Relaxed surfaces of Tl2Hf5B8 (P-6m2)

Miller indices refer to the conventional cell with roughly a = 3.2 Å, c = 43.8 Å. A slab's termination, or an adsorbate's site, needn't be the most stable one. Unless it was free, the lattice is the bulk crystal's, which may come from another functional.

A (10-14) slab (64 B, 40 Hf and 16 Tl atoms), relaxed in r2SCAN with the first 58 atoms held:
120
Lattice="3.1681 0 0 0 45.3065 0 0 0 28.2014" pbc="T T F"
Hf 1.584 0.451 11.679
B 1.584 38.822 11.833
B 1.584 31.653 11.928
B 0 5.644 12.033
B 1.584 9.222 11.984
Tl 0 20.438 11.956
B 0 28.062 11.974
Tl 0 43.091 11.956
Hf 0 14.424 12.34
Hf 0 36.915 12.3
Hf 1.584 3.739 12.5
Hf 1.584 26.23 12.46
Tl 0 23.479 12.716
B 1.584 12.587 12.824
B 0 31.431 12.816
B 1.584 35.009 12.766
B 0 9.002 12.872
B 0 1.841 12.969
Hf 0 40.204 13.121
Hf 1.584 7.102 13.34
Hf 1.584 29.529 13.283
B 1.584 38.37 13.605
B 0 12.371 13.713
B 0 34.789 13.654
B 0 5.202 13.808
B 0 27.625 13.751
B 1.584 1.611 13.854
Tl 1.584 16.732 13.859
Hf 1.584 32.888 14.122
Hf 1.584 10.461 14.178
Hf 0 45.093 14.341
B 0 38.158 14.495
B 0 8.558 14.646
Tl 1.584 19.773 14.618
B 1.584 27.397 14.636
B 0 30.989 14.59
Tl 1.584 42.427 14.618
B 1.584 4.979 14.695
Hf 1.584 13.759 15.002
Hf 1.584 36.251 14.962
Hf 0 25.566 15.122
Hf 0 3.074 15.162
Tl 1.584 22.815 15.378
B 0 34.345 15.428
B 1.584 8.337 15.534
B 0 11.922 15.486
B 1.584 30.766 15.477
B 1.584 1.176 15.631
Hf 1.584 39.539 15.782
Hf 0 28.864 15.945
Hf 0 6.437 16.002
B 1.584 34.124 16.316
B 0 37.706 16.267
B 1.584 11.706 16.375
B 1.584 26.96 16.412
B 0 0.946 16.516
B 1.584 4.537 16.47
Tl 0 16.067 16.521
B 1.584 13.74 7.832
Hf 1.584 8.305 8.137
B 0 13.625 8.343
B 0 6.608 8.599
B 1.584 39.573 8.628
Hf 1.584 11.712 8.907
Hf 1.584 34.098 8.916
B 0 39.459 9.131
B 1.584 6.265 9.325
B 0 9.822 9.343
B 0 32.401 9.38
Hf 1.584 15.043 9.691
Hf 1.584 37.529 9.688
Hf 0 4.391 9.884
B 1.584 32.054 10.104
B 0 35.626 10.117
B 1.584 9.61 10.212
B 0 13.216 10.171
B 1.584 2.585 10.38
Hf 1.584 40.865 10.487
Hf 0 7.754 10.737
Hf 0 30.175 10.674
Tl 0 17.499 10.773
B 1.584 12.996 11.045
B 1.584 35.41 10.988
B 0 39.032 10.95
B 0 2.233 11.092
B 1.584 5.841 11.15
B 1.584 28.373 11.199
Hf 0 11.105 11.536
Hf 0 33.549 11.514
Hf 0 9.853 16.78
Hf 0 32.177 16.8
Hf 1.584 44.409 16.96
B 1.584 37.512 17.148
B 0 4.224 17.263
B 0 26.741 17.303
B 1.584 30.299 17.31
B 1.584 7.938 17.376
Tl 0 19.082 17.431
Tl 0 41.755 17.427
Hf 0 13.136 17.582
Hf 0 35.636 17.558
Hf 1.584 24.857 17.741
Hf 1.584 2.454 17.78
B 0 7.803 17.871
B 0 29.991 18.073
B 1.584 33.714 18.155
B 0 0.525 18.314
Tl 0 22.132 18.409
Hf 0 38.892 18.42
Hf 1.584 28.233 18.571
B 0 33.58 18.648
B 1.584 0.139 19.069
B 0 26.326 19.073
Tl 1.584 15.204 19.457
Hf 0 43.885 19.717
B 1.584 25.982 19.818
Tl 1.584 41.079 20.15
Tl 1.584 18.572 20.415
Hf 0 24.449 20.51
Tl 1.584 21.752 21.398

A (10-13) slab (64 B, 40 Hf and 16 Tl atoms), relaxed in r2SCAN with the first 46 atoms held:
120
Lattice="3.1681 0 0 1.5841 44.7212 0 0 0 25.38" pbc="T T F"
B 3.168 35.019 10.833
Tl 1.584 20.425 10.892
Hf 1.584 40.225 10.878
B 3.168 5.831 10.951
Hf 1.584 11.103 11.007
Hf 3.168 26.237 11.05
B 1.584 31.449 11.096
B 1.584 2.249 11.21
Tl 1.584 23.506 11.469
B 3.168 38.424 11.471
B 3.168 9.231 11.587
Hf 1.584 14.444 11.633
Hf 3.168 29.579 11.676
B 1.584 34.851 11.733
Hf 3.168 0.457 11.805
B 1.584 5.662 11.849
B 3.168 12.639 12.226
Tl 3.168 42.533 12.24
B 1.584 27.706 12.255
Hf 3.168 32.982 12.313
Hf 3.168 3.788 12.429
B 1.584 38.264 12.372
B 1.584 9.064 12.486
B 1.584 31.114 12.894
B 1.584 1.921 13.01
Tl 3.168 16.839 13.012
Hf 3.168 36.389 12.951
Hf 3.168 7.195 13.067
B 1.584 12.477 13.126
B 3.168 27.531 13.153
B 1.584 34.514 13.53
B 1.584 5.326 13.648
Tl 3.168 19.92 13.589
Hf 3.168 39.72 13.575
Hf 3.168 10.598 13.704
Hf 1.584 25.732 13.747
B 3.168 30.944 13.792
B 3.168 1.744 13.907
Tl 3.168 23.001 14.166
B 1.584 37.919 14.168
B 1.584 8.726 14.284
Hf 3.168 13.94 14.33
Hf 1.584 29.074 14.372
B 3.168 34.346 14.429
B 3.168 5.157 14.546
Hf 3.168 44.673 14.502
Tl 3.164 17.767 7.04
Hf 3.168 37.338 7.68
Hf 3.168 8.148 7.804
B 1.584 32.078 7.843
B 1.584 13.327 7.86
B 3.168 28.45 7.93
B 1.584 2.811 7.965
Tl 3.168 20.933 8.019
B 1.584 35.646 8.243
Hf 3.168 40.581 8.204
Hf 3.168 11.633 8.324
Tl 3.167 24.151 8.254
Hf 1.584 26.838 8.321
B 3.168 31.959 8.324
B 1.584 6.478 8.359
B 3.168 2.728 8.464
Hf 3.168 14.789 8.739
B 1.584 38.869 8.813
B 1.584 9.717 8.91
Hf 1.584 29.98 8.928
B 3.168 35.387 9.01
B 3.168 6.212 9.139
Tl 1.584 43.011 9.116
Hf 1.584 0.887 9.155
B 1.584 13.103 9.587
B 3.168 28.194 9.645
Hf 1.584 33.553 9.623
Hf 1.584 4.343 9.711
B 3.168 38.716 9.695
B 3.168 9.559 9.79
Tl 1.584 17.263 10.018
B 3.168 31.612 10.178
B 3.168 2.418 10.314
Hf 1.584 36.906 10.319
Hf 1.584 7.721 10.432
B 3.168 12.961 10.446
B 1.584 28.018 10.498
B 1.584 12.15 14.875
B 3.168 27.222 14.933
Hf 1.584 32.453 14.947
Tl 1.584 42.041 15.007
Hf 1.584 3.264 15.063
B 3.168 37.772 15.082
B 3.168 8.565 15.2
B 3.168 30.618 15.591
B 3.168 1.444 15.696
B 3.168 11.979 15.73
Hf 1.584 35.827 15.655
Hf 1.584 6.624 15.755
B 1.584 27.058 15.788
Tl 1.583 16.269 16.065
B 3.168 33.958 16.238
Hf 1.584 39.283 16.335
B 3.168 4.788 16.367
Hf 1.584 10.2 16.449
Tl 1.581 19.454 16.534
B 1.584 30.457 16.469
B 1.584 1.283 16.577
Hf 3.168 25.376 16.623
B 3.168 37.406 16.939
B 1.584 33.695 17.019
B 1.584 4.531 17.136
B 3.168 8.216 17.058
Hf 1.584 13.312 17.057
Tl 1.582 22.651 17.098
Hf 3.168 28.538 17.057
Hf 1.584 44.279 17.223
B 3.168 11.736 17.439
B 1.584 37.29 17.435
B 1.584 8.094 17.537
B 1.584 26.849 17.517
Hf 3.168 32.025 17.575
Hf 3.168 2.839 17.699
Tl 3.168 41.638 17.797

A (10-12) slab (64 B, 40 Hf and 16 Tl atoms), relaxed in r2SCAN with the first 49 atoms held:
120
Lattice="3.1681 0 0 0 44.2983 0 0 0 27.196" pbc="T T F"
Hf 0 8.623 11.394
Hf 1.584 30.541 11.365
Tl 0 24.467 11.528
B 0 39.253 11.531
B 1.584 3.356 11.658
Hf 0 12.058 11.823
Hf 1.584 33.976 11.794
B 1.584 6.793 12.087
B 0 28.706 12.058
Hf 0 15.432 12.244
Hf 1.584 37.416 12.223
B 1.584 10.225 12.516
B 0 32.147 12.487
B 0 3.233 12.564
Hf 1.584 40.779 12.643
B 1.584 13.666 12.945
B 0 35.579 12.916
B 0 6.679 12.994
B 1.584 28.587 12.964
Hf 1.584 1.481 13.267
B 0 39.017 13.345
B 0 10.113 13.423
B 1.584 32.033 13.395
Tl 1.584 17.906 13.474
Hf 1.584 4.844 13.687
Hf 0 26.827 13.666
B 1.584 35.467 13.823
B 0 13.559 13.853
Tl 1.584 21.016 13.863
Tl 0 43.165 13.863
Hf 1.584 8.283 14.116
Hf 0 30.201 14.087
Tl 1.584 24.127 14.251
B 1.584 38.913 14.253
B 0 3.016 14.381
Hf 1.584 11.719 14.545
Hf 0 33.636 14.516
B 0 6.453 14.81
B 1.584 28.367 14.78
Hf 0 37.076 14.946
Hf 1.584 15.092 14.966
B 0 9.885 15.238
B 1.584 31.807 15.21
B 1.584 2.893 15.287
Hf 0 40.439 15.366
B 1.584 35.24 15.638
B 1.584 6.339 15.717
B 0 13.326 15.668
B 0 28.247 15.687
B 1.584 14.231 7.838
B 0 39.573 8.236
B 0 14.176 8.361
Hf 1.584 8.887 8.772
B 1.584 39.53 8.758
Hf 1.584 12.349 9.145
Hf 0 34.22 9.177
B 0 3.617 9.282
B 0 7.256 9.43
Hf 1.584 15.739 9.534
Hf 0 37.699 9.548
B 1.584 28.923 9.696
B 1.584 3.554 9.788
B 0 10.524 9.803
B 1.584 32.592 9.84
Hf 0 41.08 9.921
B 1.584 7.043 10.231
B 0 13.988 10.226
B 0 28.871 10.199
B 1.584 35.875 10.202
Tl 0 18.269 10.335
Hf 0 1.773 10.594
B 0 32.377 10.642
B 1.584 39.344 10.625
B 1.584 10.418 10.694
Tl 1.584 43.511 10.786
Hf 0 5.236 10.939
Tl 0 21.328 10.969
Hf 1.584 27.073 11.019
B 1.584 13.871 11.123
B 0 35.768 11.094
Hf 0 1.133 16.03
B 1.584 9.767 16.146
B 0 31.681 16.098
B 1.584 38.7 16.07
Hf 0 4.477 16.356
Hf 1.584 26.477 16.422
Tl 0 17.557 16.469
B 0 35.119 16.546
B 1.584 13.228 16.558
Tl 0 20.671 16.735
Hf 1.584 29.838 16.748
Tl 1.584 42.82 16.695
Hf 0 7.897 16.866
B 0 38.59 16.963
B 1.584 2.696 17.109
Hf 0 11.423 17.2
Tl 0 23.749 17.267
Hf 1.584 33.25 17.263
B 0 28.064 17.491
B 1.584 6.083 17.564
Hf 0 14.75 17.633
Hf 1.584 36.779 17.595
B 0 2.595 18.002
B 1.584 9.584 18.021
B 0 31.438 17.957
Hf 1.584 40.11 18.063
B 0 5.874 18.347
B 1.584 27.958 18.386
B 0 34.936 18.416
B 0 9.519 18.528
Hf 1.584 0.87 18.736
B 1.584 31.226 18.741
B 1.584 34.878 18.924
Hf 1.584 4.219 19.014
Hf 0 26.246 19.102
Tl 1.584 16.895 19.445
Hf 0 29.575 19.404
Tl 0 42.498 19.496
Tl 1.584 20.337 19.748
Tl 1.584 23.723 20.301

A (10-11) slab (64 B, 40 Hf and 16 Tl atoms), relaxed in r2SCAN with the first 54 atoms held:
120
Lattice="3.1681 0 0 1.5841 44.0427 0 0 0 28.2205" pbc="T T F"
Hf 3.168 9.015 11.74
B 3.168 39.471 11.808
Hf 3.168 12.47 11.956
B 1.584 29.038 12.074
Tl 3.168 43.644 12.069
Hf 3.168 15.863 12.168
B 1.584 3.774 12.329
B 1.584 32.504 12.29
B 1.584 7.231 12.545
B 1.584 35.958 12.506
B 1.584 39.423 12.722
B 1.584 10.683 12.761
Hf 3.168 27.325 12.883
B 1.584 14.144 12.977
Hf 3.168 30.718 13.095
B 3.168 3.708 13.242
Tl 1.584 18.408 13.243
Hf 3.168 34.173 13.31
Tl 1.584 21.537 13.438
B 3.168 7.173 13.458
Hf 3.168 37.633 13.526
Tl 1.584 24.666 13.633
B 3.168 10.628 13.674
Hf 3.168 41.015 13.738
B 3.168 14.093 13.89
B 1.584 28.93 13.9
Hf 1.584 2.002 14.051
B 1.584 32.391 14.116
Hf 1.584 5.384 14.263
B 1.584 35.843 14.331
Hf 1.584 8.844 14.479
B 1.584 39.3 14.547
Hf 1.584 12.299 14.694
B 3.168 28.867 14.812
Tl 1.584 43.473 14.807
Hf 1.584 15.692 14.906
B 3.168 32.333 15.028
B 3.168 3.603 15.068
B 3.168 35.787 15.244
B 3.168 7.06 15.284
B 3.168 10.513 15.499
B 3.168 39.252 15.46
Hf 1.584 27.154 15.621
B 3.168 13.973 15.715
Hf 1.584 30.547 15.833
B 1.584 3.537 15.98
Tl 3.168 18.237 15.981
Hf 1.584 34.002 16.049
B 1.584 7.002 16.196
Tl 3.168 21.366 16.176
Hf 1.584 37.462 16.265
B 1.584 10.457 16.412
Tl 3.168 24.495 16.372
Hf 1.584 40.844 16.476
B 1.584 14.402 7.849
B 3.168 14.38 8.373
B 1.584 29.28 8.783
Hf 1.584 9.117 9.106
Hf 1.584 12.599 9.264
B 3.168 29.248 9.304
B 1.584 39.614 9.429
Hf 1.584 16.012 9.452
B 3.168 3.865 9.943
B 3.168 7.531 9.864
B 3.168 39.578 9.944
B 3.168 10.816 10.034
Tl 3.167 18.619 10.021
B 3.168 14.301 10.245
Hf 1.584 27.489 10.177
Tl 3.165 24.835 10.423
Hf 1.584 30.905 10.413
B 1.584 3.842 10.451
Tl 3.167 21.7 10.607
B 1.584 7.365 10.677
Hf 1.584 34.339 10.692
Hf 1.584 37.786 10.84
B 1.584 10.764 10.93
Hf 1.584 41.201 11.034
B 1.584 14.238 11.146
B 3.168 29.108 11.174
Hf 3.168 2.116 11.372
B 3.168 32.585 11.394
Hf 3.168 5.599 11.491
B 3.168 35.994 11.609
B 1.584 13.935 16.612
B 3.168 28.746 16.622
Hf 3.168 1.822 16.827
Hf 3.168 5.183 16.949
B 3.168 32.199 16.865
B 3.168 35.692 17.084
Hf 3.168 8.63 17.247
B 3.168 39.15 17.288
Hf 3.168 12.173 17.362
B 1.584 28.68 17.524
Hf 3.168 15.556 17.56
Tl 3.168 43.302 17.677
B 1.584 3.451 17.811
B 1.584 32.134 17.767
B 1.584 35.639 17.984
B 1.584 6.862 18.056
B 1.584 39.103 18.184
B 1.584 10.386 18.295
Hf 3.168 26.955 18.268
Hf 3.168 30.328 18.498
B 3.168 3.405 18.709
B 3.168 10.355 18.804
Hf 3.168 33.83 18.792
B 3.168 6.701 18.85
Hf 3.168 37.337 18.937
Tl 1.585 17.925 18.965
Tl 1.578 21.179 19.193
Hf 3.168 40.681 19.196
Tl 1.584 24.435 19.373
Hf 1.584 1.732 19.55
Hf 1.584 5.09 19.618
B 1.584 31.959 19.642
B 1.584 35.578 19.867
B 3.168 31.957 20.16
B 3.168 35.516 20.385
Tl 1.584 43.154 20.485

A (10-10) slab (64 B, 40 Hf and 16 Tl atoms), relaxed in r2SCAN with the first 60 atoms held:
120
Lattice="3.1681 0 0 0 43.9572 0 0 0 26.8892" pbc="T T F"
B 1.584 4.172 11.158
B 1.584 7.644 11.158
B 1.584 11.105 11.158
B 1.584 14.577 11.158
B 1.584 29.38 11.158
B 1.584 32.852 11.158
B 1.584 36.313 11.158
B 1.584 39.786 11.158
Hf 0 2.52 12.073
Hf 0 5.909 12.073
Hf 0 9.375 12.073
Hf 0 12.837 12.073
Hf 0 16.237 12.073
Hf 0 27.72 12.073
Hf 0 31.12 12.073
Hf 0 34.582 12.073
Hf 0 38.048 12.073
Hf 0 41.438 12.073
Tl 1.584 0 12.987
B 1.584 4.181 12.987
B 1.584 7.645 12.987
B 1.584 11.104 12.987
B 1.584 14.571 12.987
Tl 1.584 18.844 12.987
Tl 1.584 21.979 12.987
Tl 1.584 25.113 12.987
B 1.584 29.386 12.987
B 1.584 32.853 12.987
B 1.584 36.312 12.987
B 1.584 39.776 12.987
B 0 4.172 13.902
B 0 7.644 13.902
B 0 11.105 13.902
B 0 14.577 13.902
B 0 29.38 13.902
B 0 32.852 13.902
B 0 36.313 13.902
B 0 39.786 13.902
Hf 1.584 2.52 14.816
Hf 1.584 5.909 14.816
Hf 1.584 9.375 14.816
Hf 1.584 12.837 14.816
Hf 1.584 16.237 14.816
Hf 1.584 27.72 14.816
Hf 1.584 31.12 14.816
Hf 1.584 34.582 14.816
Hf 1.584 38.048 14.816
Hf 1.584 41.438 14.816
Tl 0 0 15.731
B 0 4.181 15.731
B 0 7.645 15.731
B 0 11.104 15.731
B 0 14.571 15.731
Tl 0 18.844 15.731
Tl 0 21.979 15.731
Tl 0 25.113 15.731
B 0 29.386 15.731
B 0 32.853 15.731
B 0 36.312 15.731
B 0 39.776 15.731
B 1.584 4.23 7.854
B 1.584 14.54 7.859
B 1.584 29.417 7.859
B 1.584 39.727 7.854
B 0 4.221 8.373
B 0 14.541 8.381
B 0 29.416 8.381
B 0 39.736 8.373
Hf 1.584 2.536 9.341
Hf 1.584 41.421 9.341
Hf 1.584 5.941 9.385
Hf 1.584 9.376 9.449
Hf 1.584 12.818 9.384
Hf 1.584 16.242 9.362
Hf 1.584 27.716 9.362
Hf 1.584 31.14 9.384
Hf 1.584 34.581 9.449
Hf 1.584 38.016 9.385
Tl 0 18.873 9.768
Tl 0 25.084 9.768
Tl 0 0 9.876
Tl 0 21.979 10.153
B 0 4.19 10.252
B 0 7.67 10.262
B 0 11.08 10.26
B 0 14.564 10.255
B 0 29.393 10.255
B 0 32.877 10.26
B 0 36.287 10.262
B 0 39.767 10.252
B 1.584 4.161 16.626
B 1.584 7.626 16.64
B 1.584 11.126 16.641
B 1.584 14.591 16.627
B 1.584 29.366 16.627
B 1.584 32.831 16.641
B 1.584 36.331 16.64
B 1.584 39.796 16.626
Hf 0 2.514 17.519
Hf 0 5.877 17.487
Hf 0 12.879 17.489
Hf 0 16.27 17.472
Hf 0 27.688 17.472
Hf 0 31.078 17.489
Hf 0 38.081 17.487
Hf 0 41.443 17.519
Hf 0 9.376 17.562
Hf 0 34.581 17.562
B 1.584 7.57 18.526
B 1.584 11.185 18.527
B 1.584 32.773 18.527
B 1.584 36.388 18.526
Tl 1.584 0 18.597
Tl 1.584 18.718 18.732
Tl 1.584 25.239 18.732
Tl 1.584 21.979 18.757
B 0 7.598 19.048
B 0 11.154 19.047
B 0 32.803 19.047
B 0 36.359 19.048
